Relaxed structures: P6/mmm ZrB2(11-20) on P42/nmc ZrO2(001)

2 cells of ZrB2(11-20) on 3 of ZrO2(001), with [0001] along [100]; the film is strained by +1.4% and −1.6% in the plane and −0.2% along its normal. The learned potential PET-MAD placed the film on the substrate, for up to three pairs of terminations. DFT then relaxed up to 6 Å on each side of the interface, with the rest of the substrate held and the rest of the film rigid, and the same atoms of each slab alone.

The strained slab of P6/mmm ZrB2(11-20) alone (32 B and 16 Zr atoms), relaxed in r2SCAN+rVV10:
48
Lattice="3.5958 0 0 0 10.7875 0 0 0 25.6" pbc="T T F"
Zr 3.456 0.033 7.205
Zr 3.456 5.427 7.205
B 1.658 1.891 7.366
B 1.658 3.568 7.366
B 1.658 7.285 7.366
B 1.658 8.961 7.366
B 1.658 0.915 8.822
Zr 3.456 2.729 8.824
B 1.658 4.544 8.821
B 1.658 6.309 8.822
Zr 3.456 8.123 8.824
B 1.658 9.937 8.821
Zr 3.456 0.033 10.429
B 1.658 1.83 10.428
B 1.658 3.629 10.428
Zr 3.456 5.426 10.429
B 1.658 7.224 10.428
B 1.658 9.023 10.428
B 1.658 0.93 12.005
Zr 3.456 2.729 12.018
B 1.658 4.529 12.005
B 1.658 6.324 12.005
Zr 3.456 8.123 12.018
B 1.658 9.922 12.005
Zr 3.456 0.033 13.586
B 1.658 1.832 13.587
B 1.658 3.627 13.585
Zr 3.456 5.426 13.586
B 1.658 7.226 13.587
B 1.658 9.021 13.585
B 1.658 0.931 15.153
Zr 3.456 2.73 15.171
B 1.659 4.528 15.153
B 1.658 6.325 15.153
Zr 3.456 8.124 15.171
B 1.659 9.922 15.153
Zr 3.457 0.033 16.746
B 1.66 3.619 16.75
Zr 3.457 5.426 16.746
B 1.66 9.012 16.75
B 1.658 1.839 16.751
B 1.658 7.232 16.751
B 1.658 0.877 18.217
B 1.659 4.58 18.217
B 1.658 6.271 18.217
B 1.659 9.974 18.217
Zr 3.456 2.729 18.356
Zr 3.456 8.123 18.356
